Relaxed structures: Pm-3m ThTe(110) on Pm-3n Mo3Si(110)

3 cells of ThTe(110) on 2 of Mo3Si(110), with [1-11] along [1-10]; the film is strained by +3.5% and +3.5% in the plane and −3.4% along its normal. The learned potential PET-MAD placed the film on the substrate, for up to three pairs of terminations. DFT then relaxed up to 6 Å on each side of the interface, with the rest of the substrate held and the rest of the film rigid, and the same atoms of each slab alone.

The interface (48 Mo, 16 Si, 15 Te and 15 Th atoms), relaxed in r2SCAN+rVV10:
94
Lattice="0 6.9077 0 -9.7689 0 0 0 0 38.4" pbc="T T F"
Si -7.322 3.529 6.528
Si -2.437 3.529 6.528
Si -9.762 6.836 6.524
Si -4.877 6.836 6.524
Mo -9.764 4.215 7.105
Mo -4.88 4.215 7.105
Mo -7.321 6.153 7.11
Mo -2.437 6.153 7.11
Mo -8.545 1.73 8.052
Mo -6.103 1.728 8.051
Mo -3.66 1.73 8.052
Mo -1.219 1.728 8.051
Mo -7.325 4.405 8.905
Mo -2.44 4.405 8.905
Mo -9.767 5.958 8.9
Mo -4.883 5.958 8.9
Si -7.324 0.011 9.73
Si -2.439 0.011 9.73
Si -9.767 3.447 9.73
Si -4.882 3.447 9.73
Mo -9.768 0.866 10.591
Mo -4.883 0.866 10.591
Mo -7.325 2.589 10.592
Mo -2.44 2.589 10.592
Mo -8.548 5.181 11.46
Mo -6.106 5.181 11.46
Mo -3.663 5.181 11.46
Mo -1.221 5.181 11.46
Mo -7.327 0.864 12.324
Mo -2.442 0.864 12.324
Mo -4.884 2.59 12.324
Mo 0 2.59 12.324
Si -4.884 0 13.187
Si 0 0 13.187
Si -7.327 3.454 13.187
Si -2.442 3.454 13.187
Mo 0 4.328 14.045
Mo -2.442 6.034 14.045
Mo -4.888 4.329 14.055
Mo -7.323 6.033 14.055
Mo -8.549 1.726 14.9
Mo -6.106 1.727 14.905
Mo -3.662 1.728 14.9
Mo -1.221 1.727 14.899
Mo -7.351 4.27 15.782
Mo -2.445 4.289 15.785
Mo -9.765 6.072 15.786
Mo -4.86 6.092 15.782
Si -7.346 0.037 16.592
Si -2.423 0.016 16.581
Si -4.866 3.417 16.591
Si -0.019 3.438 16.582
Mo -4.862 0.907 17.598
Mo -0.001 0.909 17.583
Mo -7.348 2.546 17.598
Mo -2.442 2.544 17.583
Mo -6.105 5.181 18.138
Mo -1.222 5.181 18.235
Mo -8.548 5.211 18.256
Mo -3.662 5.15 18.254
Mo -2.449 0.629 19.128
Mo -9.758 2.825 19.129
Mo -7.133 0.632 19.204
Mo -5.077 2.824 19.203
Th -9.542 0.398 21.012
Th -2.663 3.064 21.006
Th -6.102 5.185 21.115
Te -6.105 1.73 21.521
Te -9.215 4.043 21.533
Te -2.991 6.327 21.537
Te -1.219 1.732 24.034
Te -4.471 4.008 24.049
Th -1.219 5.185 24.036
Te -7.737 6.361 24.049
Th -4.483 0.572 24.07
Th -7.725 2.891 24.069
Th -9.36 0.579 26.705
Te -6.104 1.731 26.705
Th -2.848 2.882 26.705
Te -9.36 4.033 26.705
Th -6.104 5.185 26.705
Te -2.848 6.336 26.705
Th -4.476 0.585 29.335
Te -1.225 1.729 29.28
Th -7.732 2.888 29.335
Te -4.481 4.031 29.28
Th -1.219 5.19 29.335
Te -7.737 6.334 29.28
Th -9.364 0.586 31.719
Th -2.852 2.889 31.719
Th -6.108 5.191 31.719
Te -6.107 1.74 32.05
Te -9.364 4.043 32.05
Te -2.851 6.345 32.05

The strained slab of Pm-3m ThTe(110) alone (15 Te and 15 Th atoms), relaxed in r2SCAN+rVV10:
30
Lattice="0 6.9077 0 -9.7689 0 0 0 0 24" pbc="T T F"
Te -6.096 1.734 6.572
Te -9.352 4.037 6.572
Te -2.839 6.34 6.572
Th -9.354 0.581 6.83
Th -2.841 2.883 6.83
Th -6.098 5.186 6.83
Th -4.468 0.583 9.268
Te -1.212 1.734 9.332
Th -7.724 2.885 9.268
Te -4.468 4.037 9.332
Th -1.211 5.188 9.268
Te -7.724 6.34 9.332
Th -9.352 0.583 12.001
Te -6.096 1.734 12.001
Th -2.84 2.885 12.001
Te -9.352 4.036 12.001
Th -6.096 5.188 12.001
Te -2.84 6.339 12.001
Th -4.468 0.588 14.631
Te -1.217 1.732 14.576
Th -7.724 2.891 14.631
Te -4.473 4.034 14.576
Th -1.211 5.194 14.631
Te -7.729 6.337 14.576
Th -9.356 0.589 17.015
Th -2.844 2.892 17.015
Th -6.1 5.194 17.015
Te -6.099 1.743 17.346
Te -9.356 4.046 17.346
Te -2.843 6.348 17.346

The interface (48 Mo, 16 Si, 15 Te and 15 Th atoms), relaxed in r2SCAN+rVV10:
94
Lattice="0 6.9077 0 -9.7689 0 0 0 0 40.32" pbc="T T F"
Si -9.762 6.823 7.15
Si -4.877 6.823 7.15
Mo -7.322 6.243 7.848
Mo -2.437 6.243 7.848
Mo -9.763 4.251 7.911
Mo -4.878 4.251 7.911
Mo -8.566 1.678 8.781
Mo -6.082 1.677 8.778
Mo -3.682 1.678 8.781
Mo -1.197 1.677 8.778
Mo -7.326 4.346 9.419
Mo -2.442 4.346 9.419
Mo -4.885 5.957 9.574
Mo 0 5.957 9.574
Si -4.884 3.431 10.419
Si 0 3.431 10.419
Si -7.326 6.879 10.428
Si -2.441 6.879 10.428
Mo -7.326 2.606 11.242
Mo -2.442 2.606 11.242
Mo -4.884 0.858 11.281
Mo 0 0.858 11.281
Mo -8.546 5.163 12.127
Mo -6.111 5.164 12.128
Mo -3.661 5.163 12.127
Mo -1.227 5.164 12.128
Mo -7.327 0.864 12.982
Mo -2.442 0.864 12.982
Mo -4.884 2.59 12.982
Mo 0 2.59 12.982
Si -4.884 0 13.845
Si 0 0 13.845
Si -7.327 3.454 13.845
Si -2.442 3.454 13.845
Mo -4.884 4.317 14.709
Mo 0 4.317 14.709
Mo -7.327 6.044 14.709
Mo -2.442 6.044 14.709
Mo -8.546 1.712 15.568
Mo -6.096 1.716 15.563
Mo -3.675 1.722 15.561
Mo -1.218 1.72 15.574
Mo -7.318 4.278 16.41
Mo -2.462 4.297 16.412
Mo -9.765 6.088 16.404
Mo -4.884 6.073 16.439
Si -7.301 0.012 17.285
Si -2.447 0.032 17.27
Si -9.74 3.347 17.288
Si -4.893 3.393 17.304
Mo -2.43 2.5 18.125
Mo -7.318 2.457 18.169
Mo -9.75 0.868 18.331
Mo -4.86 0.914 18.31
Mo -1.209 5.13 18.748
Mo -8.555 5.156 18.82
Mo -6.089 5.168 18.908
Mo -3.649 5.194 18.905
Mo -2.324 0.765 19.939
Mo -7.33 0.674 19.964
Mo -0.043 2.697 20.076
Mo -4.945 2.848 20.069
Si -7.409 3.542 20.411
Si -2.475 3.485 20.423
Th -0.506 5.614 21.442
Th -4.677 6.497 21.464
Te -1.101 1.572 22.587
Te -4.559 3.325 22.845
Th -7.583 2.257 22.859
Te -7.54 5.926 22.875
Th -2.782 2.401 25.322
Th -9.335 0.067 25.358
Th -6.01 4.703 25.409
Te -2.794 5.872 25.381
Te -9.293 3.506 25.461
Te -6.04 1.252 25.556
Th -4.419 0.088 28.053
Te -1.163 1.239 28.053
Th -7.676 2.39 28.053
Te -4.419 3.542 28.053
Th -1.163 4.693 28.053
Te -7.676 5.844 28.053
Te -6.053 1.237 30.628
Te -9.309 3.54 30.628
Te -2.797 5.842 30.628
Th -9.304 0.094 30.683
Th -2.791 2.396 30.683
Th -6.047 4.699 30.683
Th -4.423 0.095 33.067
Th -7.68 2.397 33.067
Th -1.167 4.7 33.067
Te -1.166 1.248 33.398
Te -4.423 3.551 33.398
Te -7.679 5.853 33.398

The interface (48 Mo, 16 Si, 15 Te and 15 Th atoms), relaxed in r2SCAN+rVV10:
94
Lattice="0 6.9077 0 -9.7689 0 0 0 0 40.32" pbc="T T F"
Mo -9.736 4.108 7.407
Mo -4.852 4.108 7.407
Mo -7.301 6.247 7.411
Mo -2.416 6.247 7.411
Mo -8.551 1.72 8.267
Mo -6.106 1.735 8.269
Mo -3.667 1.72 8.267
Mo -1.222 1.735 8.269
Mo -7.326 4.37 8.857
Mo -2.442 4.37 8.857
Mo -4.885 5.992 8.857
Mo -0.001 5.992 8.857
Si -7.325 0.001 9.877
Si -2.441 0.001 9.877
Si -9.767 3.455 9.878
Si -4.882 3.455 9.878
Mo -4.884 0.836 10.686
Mo 0 0.836 10.686
Mo -7.325 2.617 10.686
Mo -2.441 2.617 10.686
Mo -8.549 5.18 11.533
Mo -6.107 5.18 11.534
Mo -3.665 5.18 11.533
Mo -1.222 5.18 11.534
Mo -7.327 0.864 12.4
Mo -2.442 0.864 12.4
Mo -4.884 2.59 12.4
Mo 0 2.59 12.4
Si -4.884 0 13.263
Si 0 0 13.263
Si -7.327 3.454 13.263
Si -2.442 3.454 13.263
Mo -4.884 4.317 14.127
Mo 0 4.317 14.127
Mo -7.327 6.044 14.127
Mo -2.442 6.044 14.127
Mo -8.545 1.729 14.979
Mo -6.101 1.728 14.971
Mo -3.662 1.729 14.979
Mo -1.225 1.729 14.976
Mo -7.319 4.304 15.827
Mo -4.877 6.074 15.849
Mo -0.01 6.062 15.826
Mo -2.444 4.296 15.851
Si -2.445 0.025 16.73
Si -4.867 3.439 16.736
Si -0.013 3.439 16.719
Si -7.307 6.905 16.694
Mo -0.016 0.914 17.536
Mo -7.3 2.519 17.529
Mo -4.847 0.954 17.585
Mo -2.444 2.521 17.625
Mo -8.535 5.159 18.324
Mo -6.092 5.171 18.383
Mo -3.662 5.19 18.395
Mo -1.226 5.179 18.376
Mo -7.347 0.735 19.251
Mo -9.741 2.675 19.355
Mo -2.412 0.668 19.5
Mo -4.899 2.778 19.559
Si -9.697 0.065 19.893
Si -4.959 0.16 19.92
Si -7.347 3.424 19.906
Si -2.445 3.352 20.025
Th -0.225 4.528 21.505
Th -3.956 5.224 21.793
Th -7.83 1.391 22.125
Te -1.577 0.45 22.447
Te -4.842 2.322 22.538
Te -7.239 5.185 22.637
Th -3.032 1.51 25.049
Te -9.496 2.705 25.042
Te -3.051 4.959 25.122
Th -9.485 6.145 25.053
Th -6.225 3.766 25.168
Te -6.315 0.439 25.277
Te -1.387 0.366 27.767
Th -7.899 1.517 27.767
Te -4.643 2.669 27.767
Th -1.387 3.82 27.767
Te -7.899 4.971 27.767
Th -4.643 6.122 27.767
Te -6.277 0.364 30.342
Te -9.533 2.667 30.342
Te -3.02 4.969 30.342
Th -3.015 1.523 30.397
Th -6.271 3.826 30.397
Th -9.527 6.128 30.397
Th -7.904 1.524 32.781
Th -1.391 3.827 32.781
Th -4.647 6.129 32.781
Te -1.39 0.375 33.111
Te -4.647 2.678 33.111
Te -7.903 4.981 33.111
